Relaxed structures: amorphous W65B35

A learned potential made each cell by melting and quenching, and DFT then relaxed it at 0 K.

A cell of the glass, with its volume free (B34W63), relaxed in r2SCAN:
97
Lattice="10.6918 0 0 0 10.6918 0 0 0 10.6918" pbc="T T T"
W 6.101 0.923 0.232
W 2.584 6.928 0.187
W 7.732 5.69 0.3
B 7.08 8.402 0.387
W 3.486 0.277 0.502
W 10.352 2.157 0.727
B 1.427 0.889 0.874
W 1.181 9.292 0.871
B 8.1 1.713 0.969
W 3.81 4.566 1.027
W 9.284 7.702 0.969
B 3.428 8.816 0.995
B 4.326 2.31 1.117
B 1.425 3.901 1.123
B 0.629 7.023 1.208
B 8.677 3.594 1.331
W 8.507 10.179 1.491
W 6.407 3.274 1.624
B 5.837 5.572 1.605
W 5.508 9.45 1.638
B 10.241 6.128 2.316
W 4.072 7.093 2.343
B 6.876 0.929 2.374
W 2.372 2.492 2.516
W 6.867 7.401 2.476
W 1.715 5.64 2.611
B 4.577 3.251 2.742
W 10.6 3.796 2.822
W 0.784 0.355 2.916
W 4.77 1.065 3.142
W 8.888 1.713 3.12
W 8.123 4.945 3.051
B 8.995 6.977 3.23
W 0.228 8.231 3.246
B 8.654 8.641 3.187
B 3.498 4.403 3.327
W 3.046 9.505 3.323
W 5.58 5.049 4.003
W 6.953 10.02 4.027
B 3.479 5.887 4.213
W 6.75 2.532 4.434
B 4.146 2.955 4.393
B 9.119 3.477 4.587
W 10.306 5.823 4.64
W 9.493 10.101 4.622
W 4.983 7.693 4.679
B 4.726 10.059 4.666
W 0.336 2.005 4.868
W 2.004 7.317 4.955
W 2.139 4.13 5.099
W 7.827 7.54 5.195
W 3.004 1.212 5.317
B 8.132 0.999 5.406
W 1.226 9.859 5.47
W 7.718 4.705 5.909
B 5.945 9.257 5.922
B 5.932 5.949 6.048
W 5.602 0.79 6.127
W 10.184 3.778 6.537
W 3.747 5.948 6.545
W 3.662 9.308 6.532
W 4.802 3.478 6.583
B 9.395 6.089 6.577
W 10.094 8.21 6.702
W 10.059 0.756 7.045
W 7.756 9.953 7.037
W 7.631 2.203 7.211
W 1.007 5.874 7.208
B 1.841 0.478 7.251
B 7.967 6.801 7.343
B 1.788 8.05 7.254
W 5.839 7.668 7.533
W 2.136 3.02 7.613
B 0.878 9.639 7.694
B 8.407 3.989 7.963
W 3.864 0.883 8.253
W 6.38 5.14 8.323
B 6.372 0.853 8.454
B 9.797 9.685 8.468
B 2.355 6.841 8.653
W 9.345 5.739 8.829
W 10.264 2.858 8.883
W 3.688 5.108 9.007
W 8.163 8.175 9.161
W 3.145 8.955 9.197
W 0.452 7.971 9.27
W 0.93 0.379 9.398
W 5.79 9.597 9.355
W 8.538 0.597 9.547
W 4.938 2.855 9.581
W 7.722 3.187 9.918
W 1.073 5.012 9.911
W 2.339 2.606 10.287
B 9.851 9.591 10.289
W 5.353 7.013 10.471
B 9.577 4.246 10.589
B 5.759 4.752 10.553

A cell of the glass, with its volume free (B34W64), relaxed in r2SCAN:
98
Lattice="10.751 0 0 0 10.751 0 0 0 10.751" pbc="T T T"
W 1.823 3.17 0.202
W 5.556 6.338 0.398
B 4.079 3.122 0.543
W 10.135 4.289 0.601
W 2.852 10.51 0.579
W 5.479 1.363 0.652
W 2.875 7.424 0.799
W 10.142 9.664 0.759
B 1.61 5.338 0.944
W 0.049 7.054 0.971
W 5.349 9.253 1.041
B 8.13 3.814 1.06
W 0.409 1.371 1.374
W 8.438 1.614 1.523
W 8.228 6.06 1.517
W 6.147 3.818 1.773
B 6.58 7.586 1.913
W 3.712 4.944 1.956
B 1.352 8.572 2.186
B 4.35 0.229 2.333
B 4.684 7.144 2.438
W 3.158 2.128 2.462
W 7.74 9.451 2.548
B 9.721 10.697 2.743
W 0.764 3.934 2.925
B 10.138 5.905 2.89
W 3.448 8.934 3.062
W 1.719 6.413 3.191
W 6.136 1.575 3.254
W 8.746 4.078 3.312
W 10.094 8.28 3.333
B 5.479 9.999 3.258
W 1.246 10.506 3.447
B 8.186 0.71 3.52
W 6.392 5.939 3.571
B 2.74 4.199 3.777
B 8.646 6.278 3.84
W 10.233 1.854 3.912
B 6.718 3.742 4.168
B 1.501 8.37 4.224
W 4.567 3.357 4.56
W 4.086 0.467 4.705
W 3.978 6.218 4.694
W 5.472 8.387 4.883
W 1.922 2.274 5.046
W 9.368 10.364 5.011
W 6.748 10.506 5.15
W 10.45 6.181 5.178
W 7.988 2.2 5.283
W 8.134 7.843 5.334
B 0.633 0.423 5.477
B 1.846 7.096 5.484
B 5.884 4.667 5.607
W 2.004 4.809 5.761
W 3.057 9.018 5.826
W 10.297 3.61 5.907
W 8.081 5.053 6.145
W 0.386 8.874 6.209
B 3.844 2.078 6.581
W 6.046 6.511 6.836
B 8.951 9.205 6.878
W 2.221 0.487 7.098
B 0.975 6.851 7.093
B 4.824 8.469 7.068
W 10.32 1.317 7.191
W 6.073 2.669 7.26
W 4.206 4.443 7.288
B 0.332 5.277 7.269
B 8.481 2.908 7.355
W 3.209 6.822 7.43
W 4.92 10.735 7.441
W 7.712 0.625 7.539
W 9.546 7.116 7.79
W 6.987 8.794 7.812
W 1.601 3.246 7.981
W 9.807 4.185 8.594
W 9.662 9.832 8.848
W 7.534 5.404 8.939
B 5.184 5.861 8.894
W 1.464 8.744 9.016
B 3.131 10.402 9.024
B 5.999 1.289 9.139
W 3.699 1.945 9.176
B 6.284 7.171 9.158
W 4.524 8.542 9.323
W 0.982 5.984 9.425
B 2.885 7.136 9.473
W 1.065 0.697 9.55
W 7.993 2.541 9.691
W 5.684 3.703 9.705
B 10.203 7.895 9.81
B 4.772 10.688 9.844
W 3.35 4.94 9.867
B 10.468 2.457 9.994
B 9.427 6.158 10.017
B 9.603 0.893 10.348
W 7.479 10.598 10.337
W 7.9 7.965 10.471

A cell of the glass, with its volume free (B36W66), relaxed in r2SCAN:
102
Lattice="10.8798 0 0 0 10.8798 0 0 0 10.8798" pbc="T T T"
W 8.666 6.167 0.028
W 2.677 3.582 0.285
B 3.971 1.602 0.51
W 7.655 3.762 0.669
W 9.433 8.927 0.779
W 6.289 1.57 0.961
B 2.291 1.485 1.135
W 1.766 6.495 1.164
B 10.435 6.845 1.328
W 10.413 4.479 1.455
W 0.894 10.614 1.46
W 3.749 10.545 1.739
B 7.61 7.781 1.814
W 9.054 1.178 1.852
W 6.352 5.838 1.9
B 2.099 8.7 1.896
W 6.739 9.963 1.96
B 5.819 3.529 2.18
W 4.194 7.833 2.156
W 3.776 5.017 2.287
B 9.741 10.115 2.583
W 3.917 2.284 2.652
W 1.011 2.433 2.736
B 1.485 4.86 2.719
B 8.575 8.731 2.898
B 0.287 6.161 2.974
W 0.129 8.378 3.118
W 7.906 3.959 3.238
W 8.872 6.491 3.178
B 4.929 9.701 3.488
W 6.399 1.325 3.63
B 5.021 6.378 3.741
B 4.09 0.353 3.944
W 0.312 0.245 4.018
W 6.566 8.183 3.972
W 2.52 9.472 3.997
B 2.43 1.187 4.238
W 10.655 4.347 4.224
B 6.871 5.97 4.241
W 5.432 4.156 4.349
W 2.208 6.627 4.357
B 4.277 7.898 4.405
W 9.211 2.068 4.471
W 2.568 3.916 4.462
W 8.626 10.23 4.49
B 7.206 2.881 5.238
W 10.367 6.682 5.354
W 4.169 1.981 5.557
W 0.872 2.107 5.806
W 4.701 9.626 5.81
W 8.132 4.876 5.866
W 5.348 6.423 5.94
W 0.149 9.176 5.854
B 6.991 9.579 5.882
B 10.053 0.607 6.071
W 6.838 0.887 6.21
B 2.887 5.484 6.194
W 8.049 7.628 6.239
B 2.392 8.629 6.161
W 2.426 0.07 6.53
B 2.889 3.685 6.572
W 0.682 4.442 6.838
W 5.915 3.713 7.027
W 8.955 2.534 7.065
W 1.249 6.839 7.36
W 8.843 10.093 7.355
B 10.076 7.922 7.486
B 4.015 2.948 7.637
W 3.747 7.665 7.763
W 4.792 0.89 7.935
W 6.145 9.305 8.018
W 9.544 5.758 8.136
W 0.054 0.765 8.246
B 7.017 2.047 8.189
W 3.422 5.052 8.334
W 6.471 6.499 8.312
W 1.411 9.259 8.281
W 1.999 2.649 8.496
B 3.695 9.801 8.574
B 10.527 3.16 8.699
W 7.55 4.186 8.977
W 8.461 8.135 9.052
B 5.438 4.822 9.303
B 9.984 9.749 9.384
B 6.507 1.199 9.588
B 2.237 6.716 9.588
B 4.741 8.391 9.57
W 8.719 1.873 9.721
W 4.818 2.816 9.743
W 0.817 4.922 9.714
W 2.509 0.519 9.901
W 0.133 7.602 9.91
B 9.639 4.039 10.171
B 0.591 9.872 10.318
W 7.808 10.418 10.324
W 5.063 10.497 10.354
B 6.474 5.556 10.545
W 4.307 6.332 10.593
W 2.775 8.748 10.604
B 10.081 0.211 10.671
W 0.282 2.273 10.841
W 6.461 8.019 10.851

A cell of the glass, with its volume free (B34W64), relaxed in r2SCAN:
98
Lattice="10.7508 0 0 0 10.7508 0 0 0 10.7508" pbc="T T T"
W 3.771 0.873 0.358
W 8.929 2.428 0.399
B 8.605 7.763 0.369
B 10.372 0.607 0.527
B 7.407 9.039 0.601
B 3.108 9.456 0.602
W 1.486 7.733 0.713
B 4.611 6.678 0.937
W 1.255 2.139 1.024
W 5.971 2.431 0.986
W 3.302 3.918 1.064
B 3.073 6.221 1.359
W 10.042 9.267 1.44
W 6.72 7.002 1.466
W 7.635 0.21 1.805
B 5.382 0.523 1.946
W 9.842 6.658 1.944
W 1.614 10.383 2.019
W 7.213 4.409 2.184
B 3.91 10.286 2.171
W 9.933 4.058 2.323
B 8.147 2.319 2.531
W 3.58 8.164 2.511
W 10.12 1.278 2.748
B 4.952 3.625 2.657
W 1.521 5.742 2.693
W 3.581 1.754 2.948
W 4.729 5.785 3.082
W 7.972 8.697 3.178
B 3.153 4.209 3.27
B 1.484 1.223 3.548
W 5.569 9.898 3.636
W 6.236 1.999 3.685
B 5.917 7.62 3.729
W 0.855 8.199 3.696
B 10.008 9.94 3.742
W 1.211 3.352 3.934
W 7.854 6.159 4.119
W 8.787 3.232 4.527
B 6.616 4.203 4.476
W 8.183 0.436 4.61
W 2.7 10.295 4.605
W 10.543 5.802 4.851
W 4.295 3.548 4.962
B 2.441 1.75 5.11
W 3.97 7.888 5.137
W 2.565 5.695 5.317
B 7.18 9.387 5.262
B 0.445 9.853 5.28
W 0.102 1.46 5.409
W 9.291 8.566 5.532
W 5.558 5.737 5.803
B 7.869 4.788 5.949
W 5.243 10.113 6.236
B 8.799 1.549 6.448
W 6.709 2.775 6.382
W 1.309 8.144 6.491
W 1.737 3.345 6.696
W 6.784 7.778 6.713
B 3.181 9.394 6.698
W 4.103 1.727 6.76
W 9.727 3.647 7.003
W 1.842 0.445 7.127
W 9.208 6.469 7.053
W 10.122 10.539 7.306
W 7.613 10.237 7.375
W 4.126 4.562 7.673
B 5.963 0.938 7.829
W 1.084 5.854 7.77
W 4.162 7.705 7.877
B 9.028 8.53 7.985
W 7.303 4.737 8.167
B 5.686 6.158 8.155
B 2.268 9.233 8.204
B 5.818 9.186 8.408
W 8.002 1.856 8.583
B 0.592 3.812 8.598
W 4 10.547 8.733
B 2.24 4.438 8.942
B 9.928 5.226 8.854
B 1.636 7.755 8.907
W 10.725 1.762 9.207
W 5.337 2.574 9.157
W 2.549 2.299 9.26
B 9.198 3.679 9.299
W 7.258 7.659 9.284
W 10.232 7.411 9.638
B 3.781 4.116 9.743
B 2.957 8.581 9.724
W 9.095 10.037 9.831
W 3.083 6.23 9.925
W 1.204 10.173 9.986
W 6.484 0.039 10.054
B 7.281 3.529 10.108
W 5.666 5.215 10.311
W 0.602 4.592 10.648
W 5.021 8.603 10.572
W 8.547 5.428 10.691

A cell of the glass, with its volume free (B36W66), relaxed in r2SCAN:
102
Lattice="10.8858 0 0 0 10.8858 0 0 0 10.8858" pbc="T T T"
W 7.264 10.466 0.05
W 9.599 7.994 0.084
B 8.698 5.86 0.307
W 9.205 1.872 0.427
W 1.207 6.846 0.388
W 10.294 4.416 0.715
W 4.066 6.513 0.795
W 6.785 6.515 1.168
B 9.193 10.616 1.178
W 3.775 2.036 1.354
B 3.154 4.286 1.364
W 0.606 10.115 1.424
B 5.487 0.533 1.46
B 1.467 4.645 1.514
B 3.138 10.392 1.62
W 0.988 2.253 1.679
W 7.59 3.899 1.729
W 5.213 9.198 1.795
B 10.868 7.69 2.213
B 9.68 3.01 2.296
B 0.485 5.846 2.299
B 2.377 0.848 2.544
W 5.061 4.436 2.46
W 8.79 8.867 2.477
W 2.621 8.229 2.64
W 7.293 0.506 2.712
W 9.146 5.996 2.696
W 2.636 5.525 3.141
W 9.77 0.959 3.156
W 5.172 6.939 3.301
B 7.395 7.279 3.348
B 2.049 10.209 3.282
W 4.367 0.19 3.548
W 0.269 3.93 3.809
W 5.957 2.602 3.938
W 0.103 9.299 4.037
W 3.068 2.827 4.2
W 8.524 3.327 4.171
B 4.405 8.798 4.268
W 0.599 6.716 4.352
W 6.639 9.286 4.417
B 8.822 9.984 4.366
W 1.176 0.957 4.46
B 3.321 7.23 4.552
B 6.278 0.688 4.91
B 9.53 5.395 4.891
W 7.11 5.523 4.875
B 10.01 0.088 5.182
B 1.988 4.773 5.23
W 4.372 4.923 5.212
B 3.268 0.877 5.325
W 8.899 7.659 5.256
W 2.44 9.18 5.383
B 1.114 3.318 5.862
W 10.036 2.119 6.103
W 5.088 7.348 6.063
W 8.046 0.031 6.25
B 0.329 7.991 6.235
W 4.786 10.322 6.152
W 7.068 2.613 6.407
W 4.564 2.172 6.616
W 0.156 5.425 6.631
W 2.461 6.738 6.611
B 7.14 6.627 6.902
W 0.207 10.22 6.887
W 1.97 1.508 6.991
W 8.517 4.819 7.126
W 2.778 4.137 7.28
B 2.472 10.177 7.324
W 6.819 8.86 7.432
W 5.722 4.848 7.757
W 9.425 8.303 7.789
B 3.744 0.319 8.114
B 10.842 1.119 8.162
W 0.363 3.324 8.304
B 5.65 7.066 8.257
W 3.979 8.895 8.265
W 6.033 0.502 8.388
B 1.486 5.6 8.542
B 8.11 10.401 8.536
W 8.621 1.801 8.584
W 1.062 7.952 8.563
B 6.124 2.778 8.667
W 3.562 6.386 9.072
W 7.744 6.731 9.127
W 3.708 2.331 9.186
W 10.259 5.716 9.34
W 1.767 10.793 9.343
B 8.029 8.921 9.517
B 9.576 3.493 9.642
B 5.741 6.055 9.837
W 9.99 10.47 9.765
W 7.603 4.242 9.949
W 5.744 8.343 10.171
W 2.136 4.232 10.285
W 4.357 0.014 10.451
B 0.712 8.977 10.459
B 2.06 1.834 10.614
W 4.957 4.173 10.68
B 0.502 1.052 10.825
W 2.906 8.797 10.815
W 6.342 1.972 10.864

A cell of the glass, with its volume free (B34W64), relaxed in r2SCAN:
98
Lattice="10.7536 0 0 0 10.7536 0 0 0 10.7536" pbc="T T T"
W 2.147 9.642 0.178
W 10.239 9.933 0.196
W 8.768 7.384 0.318
W 3.704 7.59 0.361
W 2.937 1.778 0.547
W 7.02 1.962 0.498
B 3.025 5.451 0.551
W 7.586 9.921 0.888
W 4.899 10.276 0.907
B 9.121 0.973 0.977
W 1.36 3.995 0.99
W 4.645 3.731 1.134
W 7.53 4.895 1.08
W 1.103 6.981 1.307
W 0.668 1.115 1.638
W 6.035 7.612 1.707
W 9.439 3.221 1.799
B 9.706 5.702 1.788
B 2.738 10.741 2.016
B 7.935 6.647 2.326
B 6.64 0.69 2.388
W 3.392 5.809 2.714
W 3.411 8.68 2.73
W 4.528 1.112 2.991
W 6.927 2.949 2.991
W 9.003 0.412 3.08
W 6.001 5.41 3.128
B 10.552 7.048 3.072
W 8.864 8.515 3.147
W 0.752 9.338 3.063
B 0.421 2.725 3.152
W 2.629 3.042 3.404
B 4.755 3.564 3.362
W 0.547 4.921 3.352
B 1.62 7.197 3.563
W 6.32 9.568 3.601
B 7.042 7.276 3.819
B 2.648 10.563 3.816
W 8.692 5.58 4.053
W 0.708 0.937 4.519
W 9.406 2.933 4.532
B 4.253 9.821 4.51
B 4.976 2.485 4.724
W 4.879 7.481 4.683
W 7.021 1.248 4.846
B 8.162 9.997 4.838
W 2.282 5.71 5.174
B 6.682 6.04 5.214
W 10.728 7.102 5.279
W 4.7 4.606 5.398
B 10.526 4.757 5.451
W 2.332 8.754 5.453
W 3.465 0.913 5.61
B 9.248 0.923 5.564
W 7.85 7.965 5.845
W 10.139 9.617 5.781
W 1.602 3.267 5.879
W 7.386 4.236 6.382
B 3.606 6.912 6.458
W 5.065 9.584 6.602
W 5.553 2.038 6.93
W 7.597 10.622 6.949
W 1.365 0.706 7.046
W 10.028 2.857 7.038
B 1.908 6.903 7.109
B 2.857 9.876 7.187
W 5.661 6.595 7.281
B 9.796 7.674 7.288
B 3.15 2.364 7.39
W 0.061 5.451 7.524
B 5.311 4.306 7.614
W 3.131 4.862 7.712
B 6.799 8.585 7.72
B 8.861 4.385 8.128
W 9.954 0.442 8.214
W 0.843 8.821 8.154
W 8.173 6.467 8.315
W 3.442 8.039 8.369
W 7.877 2.153 8.525
W 3.42 0.411 8.807
W 1.567 2.93 8.895
W 8.664 9.052 8.867
B 10.193 7.153 9.026
W 6.16 0.026 9.212
W 6.827 4.352 9.219
W 4.695 2.708 9.287
W 1.697 6.173 9.516
B 1.192 0.633 9.657
W 6.1 8.141 9.723
W 4.703 5.659 9.775
B 4.24 9.404 9.851
B 8.456 0.459 10.022
B 3.012 4.108 10.131
W 10.17 2.131 10.2
B 0.371 7.996 10.233
W 10.005 5.045 10.251
B 6.953 6.284 10.282
B 8.468 3.461 10.397
